Relaxed structures from a DFT study of F on N's site next to Sn on Ga's site in GaN (P63mc)

They can include metastable forms, forms that only their symmetry keeps from distorting, and reference structures, such as a clean host or a free molecule. Many lattices were held, and may come from another functional. Learned potentials proposed many of the starting structures, and made any amorphous part.

A supercell with the defect (1 F, 77 Ga, 77 N and 1 Sn atoms, charge +1), relaxed in r2SCAN:
156
Lattice="11.1438 -2.7574 5.1846 -1.592 -8.2721 10.3692 6.3679 -5.5148 -10.3692" pbc="T T T"
N 7.96 -6.435 -8.411
Ga 6.366 -7.353 -7.778
N 9.557 -7.357 -5.824
N 12.736 -7.357 -5.824
N 6.369 -7.347 -5.823
N 4.764 -4.6 -5.839
Ga 6.379 -9.185 -5.187
Ga 4.772 -6.433 -5.192
Ga 7.963 -6.448 -5.213
Ga 11.148 -6.433 -5.192
N 6.33 -3.657 -3.278
N 6.371 -9.194 -3.236
N 9.552 -9.198 -3.238
N 12.734 -9.192 -3.227
N 15.918 -9.196 -3.231
N 4.772 -6.432 -3.238
N 7.962 -6.437 -3.222
N 11.148 -6.434 -3.239
N 3.178 -3.673 -3.234
Ga 7.958 -4.557 -2.892
Ga 4.776 -10.107 -2.588
Ga 7.959 -10.111 -2.59
Ga 11.146 -10.113 -2.588
Ga 14.327 -10.114 -2.592
Ga 6.346 -7.366 -2.604
Ga 9.576 -7.371 -2.603
Ga 12.741 -7.355 -2.595
Ga 15.911 -7.358 -2.605
Ga 4.764 -4.598 -2.616
F 7.953 -3.688 -1.082
N 6.31 -7.41 -0.653
N 9.611 -7.417 -0.653
N 4.777 -4.6 -0.654
N 11.144 -4.6 -0.654
N 6.364 -12.87 -0.636
N 4.766 -10.125 -0.638
N 7.956 -10.112 -0.637
N 11.157 -10.124 -0.639
N 14.329 -10.108 -0.64
N 3.172 -7.352 -0.643
N 12.746 -7.352 -0.643
N 3.174 -1.835 -0.639
Ga 4.77 -11.957 0.003
Ga 11.152 -11.954 -0.001
Ga 7.948 -11.943 0.005
Ga 14.332 -11.943 -0.001
Ga 6.358 -9.223 0.009
Ga 9.562 -9.23 0.009
Ga 12.739 -9.193 -0.001
Ga 4.754 -6.449 0.006
Ga 11.165 -6.449 0.003
Ga 14.329 -6.432 -0.004
Sn 7.963 -6.231 -0.028
Ga 3.161 -3.671 -0.002
Ga 6.216 -3.562 0.048
Ga 1.583 -0.916 0.005
N 11.149 -11.953 1.95
N 3.182 -9.189 1.948
N 3.191 -3.679 1.948
N 9.547 -14.705 1.957
N 4.773 -11.954 1.958
N 7.958 -11.949 1.96
N 14.331 -11.948 1.952
N 6.363 -9.202 1.956
N 9.558 -9.203 1.958
N 12.734 -9.191 1.951
N 1.593 -6.431 1.952
N 4.779 -6.439 1.955
N 11.138 -6.437 1.953
N 6.377 -3.675 1.954
N 9.543 -3.675 1.956
N 7.958 -6.479 2.082
Ga 6.367 -12.868 2.593
Ga 9.557 -12.864 2.584
Ga 12.738 -12.864 2.592
Ga 4.768 -10.111 2.586
Ga 7.96 -10.107 2.591
Ga 11.149 -10.119 2.595
Ga 14.322 -10.11 2.589
Ga 3.178 -7.355 2.593
Ga 6.344 -7.383 2.631
Ga 9.573 -7.383 2.629
Ga 12.735 -7.357 2.59
Ga 1.593 -4.596 2.594
Ga 4.769 -4.607 2.601
Ga 7.959 -4.605 2.623
Ga 11.151 -4.606 2.603
Ga 3.184 -1.84 2.59
Ga 6.369 -1.82 2.601
N 14.323 -15.631 4.549
N 9.567 -12.871 4.534
N 12.739 -12.871 4.543
N 1.596 -10.11 4.541
N 4.772 -10.097 4.537
N 7.962 -10.095 4.541
N 11.143 -10.113 4.547
N 12.734 -7.355 4.542
N 3.185 -7.349 4.545
N 1.597 -4.594 4.543
N 4.782 -4.599 4.545
N 11.139 -4.597 4.547
N 6.37 -12.862 4.563
N 6.358 -7.363 4.575
N 9.564 -7.358 4.571
N 7.957 -4.593 4.56
Ga 4.746 -11.932 5.133
Ga 7.992 -11.931 5.136
Ga 12.733 -14.705 5.184
Ga 14.327 -11.951 5.18
Ga 11.154 -11.95 5.183
Ga 3.183 -9.183 5.185
Ga 6.366 -9.199 5.201
Ga 9.557 -9.194 5.196
Ga 12.73 -9.192 5.185
Ga 1.598 -6.43 5.186
Ga 4.773 -6.436 5.197
Ga 7.959 -6.441 5.186
Ga 11.148 -6.434 5.195
Ga 3.188 -3.684 5.181
Ga 6.367 -3.677 5.196
Ga 9.55 -3.678 5.192
N 12.733 -14.704 7.133
N 7.995 -11.93 7.094
N 11.149 -11.946 7.137
N 3.175 -9.184 7.137
N 9.558 -9.188 7.145
N 1.589 -6.432 7.137
N 4.775 -6.435 7.145
N 7.96 -6.436 7.139
N 11.151 -6.43 7.142
N 6.367 -9.203 7.156
Ga 9.563 -12.871 7.754
Ga 12.739 -12.868 7.771
Ga 1.588 -10.106 7.775
Ga 4.762 -10.096 7.783
Ga 7.971 -10.098 7.785
Ga 11.148 -10.107 7.777
Ga 0.002 -7.351 7.781
Ga 6.369 -7.352 7.778
Ga 3.179 -7.344 7.779
Ga 9.555 -7.346 7.774
N 8.009 -10.051 9.746
N 11.152 -10.106 9.731
N 4.727 -10.044 9.743
N 6.376 -7.351 9.729
N 3.173 -7.326 9.731
N 9.565 -7.326 9.726
Ga 11.167 -11.94 10.368
Ga 8.106 -11.844 10.417
Ga 6.37 -9.177 10.371
Ga 3.144 -9.143 10.377
Ga 9.59 -9.144 10.38
N 11.136 -11.949 12.318
N 6.369 -9.191 12.322
N 9.556 -9.188 12.329
Ga 7.96 -10.092 12.974
